Relaxed structures from a DFT study of Si substituting for Co at the coincidence interface of B20 CoSi(001) with two sheets of graphene

They can include metastable forms and reference structures, such as a clean host or a free molecule. Learned potentials proposed many of the starting structures, and made any amorphous part.

A slab (C60Co47Si49, net moment 1.8 μB), relaxed in r2SCAN+rVV10 with the first 46 atoms held:
156
Lattice="8.7486 0 0 0 8.7486 0 0 0 31.25" pbc="T T F"
C 6.32 0.431 9.846
C 1.259 0.617 9.844
C 3.593 1.201 9.812
C 2.238 1.596 9.82
C 5.925 1.786 9.84
C 4.571 2.179 9.831
C 1.842 2.95 9.824
C 0.489 3.348 9.842
C 4.177 3.535 9.842
C 2.821 3.928 9.833
C 6.508 4.119 9.832
C 5.155 4.514 9.836
C 0.094 4.702 9.836
C 7.488 5.097 9.831
C 2.426 5.284 9.84
C 1.072 5.679 9.85
C 4.761 5.868 9.831
C 3.407 6.262 9.844
C 7.092 6.451 9.848
C 5.738 6.847 9.833
C 3.01 7.617 9.849
C 5.343 8.201 9.832
C 3.99 8.596 9.825
C 7.677 0.037 9.863
C 8.655 1.013 9.854
C 8.259 2.369 9.861
C 6.903 2.764 9.853
C 0.678 7.034 9.872
C 8.072 7.43 9.881
C 1.655 8.012 9.856
Si 2.715 0.742 13.039
Si 7.088 0.723 13.034
Co 3.533 2.921 13.045
Co 7.903 2.899 13.03
Si 2.714 5.113 13.038
Si 7.092 5.099 13.033
Co 3.523 7.294 13.036
Co 7.903 7.28 13.028
Si 1.336 2.848 13.624
Si 5.713 2.848 13.624
Si 1.334 7.224 13.619
Si 5.711 7.226 13.61
Co 0.5 0.695 13.847
Co 4.873 0.696 13.848
Co 0.499 5.068 13.842
Co 4.876 5.074 13.842
C 2.633 0.152 6.484
C 1.278 0.547 6.487
C 4.966 0.735 6.482
C 3.611 1.13 6.481
C 7.299 1.318 6.488
C 5.944 1.713 6.484
C 0.883 1.901 6.486
C 8.277 2.296 6.488
C 3.216 2.485 6.481
C 1.861 2.88 6.483
C 5.549 3.068 6.483
C 4.194 3.463 6.482
C 7.882 3.651 6.487
C 6.527 4.046 6.485
C 1.466 4.234 6.484
C 0.112 4.629 6.487
C 3.799 4.818 6.483
C 2.445 5.213 6.484
C 6.132 5.401 6.485
C 4.778 5.796 6.484
C 8.465 5.984 6.489
C 7.111 6.379 6.488
C 2.05 6.567 6.487
C 0.695 6.963 6.49
C 4.383 7.151 6.484
C 3.028 7.546 6.485
C 6.715 7.734 6.488
C 5.361 8.129 6.484
C 0.3 8.317 6.49
C 7.694 8.712 6.49
Co 7.006 4.149 15.148
Co 2.63 8.528 15.15
Co 7.005 8.522 15.149
Si 3.519 2.003 15.161
Si 7.894 1.998 15.158
Co 2.631 4.155 15.151
Si 3.52 6.379 15.156
Si 7.893 6.374 15.154
Co 1.385 1.939 16.027
Co 5.759 1.936 16.027
Si 0.498 4.176 15.965
Si 4.872 4.178 15.963
Co 1.384 6.31 16.026
Co 5.761 6.311 16.026
Si 0.498 8.551 15.965
Si 4.873 8.55 15.964
Co 3.568 2.859 17.312
Co 7.94 2.859 17.31
Co 3.565 7.234 17.308
Co 7.941 7.232 17.309
Si 2.699 0.631 17.364
Si 7.071 0.628 17.365
Si 2.697 5.003 17.365
Si 7.072 5.002 17.366
Co 0.459 0.68 18.22
Co 4.837 0.677 18.223
Si 1.331 2.815 18.174
Si 5.706 2.815 18.172
Co 4.837 5.05 18.221
Co 0.46 5.051 18.223
Si 1.33 7.187 18.169
Si 5.703 7.189 18.173
Co 2.646 4.13 19.501
Co 7.021 4.133 19.506
Si 3.518 6.368 19.544
Co 2.641 8.506 19.491
Co 7.011 8.508 19.504
Si 3.513 1.983 19.56
Si 7.896 1.998 19.554
Si 7.893 6.371 19.553
Si 0.507 8.559 20.349
Co 1.384 1.946 20.42
Co 5.743 1.953 20.416
Si 0.518 4.189 20.37
Si 4.879 4.179 20.354
Co 1.377 6.327 20.421
Co 5.754 6.322 20.42
Si 4.874 8.563 20.378
Si 7.05 0.645 21.744
Co 3.575 2.861 21.706
Co 7.965 2.881 21.694
Co 3.556 7.234 21.676
Co 7.961 7.256 21.687
Si 2.662 0.588 21.823
Si 2.682 5.006 21.758
Si 7.082 5.024 21.76
Co 0.435 0.67 22.552
Co 4.802 0.671 22.623
Si 1.331 2.793 22.591
Si 5.72 2.815 22.563
Co 4.829 5.017 22.556
Co 0.466 5.081 22.587
Si 5.654 7.206 22.561
Si 1.403 7.275 22.592
Co 7.014 8.498 23.829
Co 2.664 4.108 23.869
Co 7.09 4.128 23.867
Si 3.559 6.321 24.044
Si 7.978 1.998 24.123
Si 7.947 6.347 24.115
Si 3.595 2.004 24.155
Co 5.738 6.292 24.647
Si 0.358 8.494 24.648
Co 1.446 1.777 24.718
Co 5.782 1.948 24.672
Si 4.936 4.125 24.739
Si 0.558 4.169 24.736
Co 1.454 6.485 24.677
Si 4.965 8.524 24.852
Si 2.568 8.478 25.45
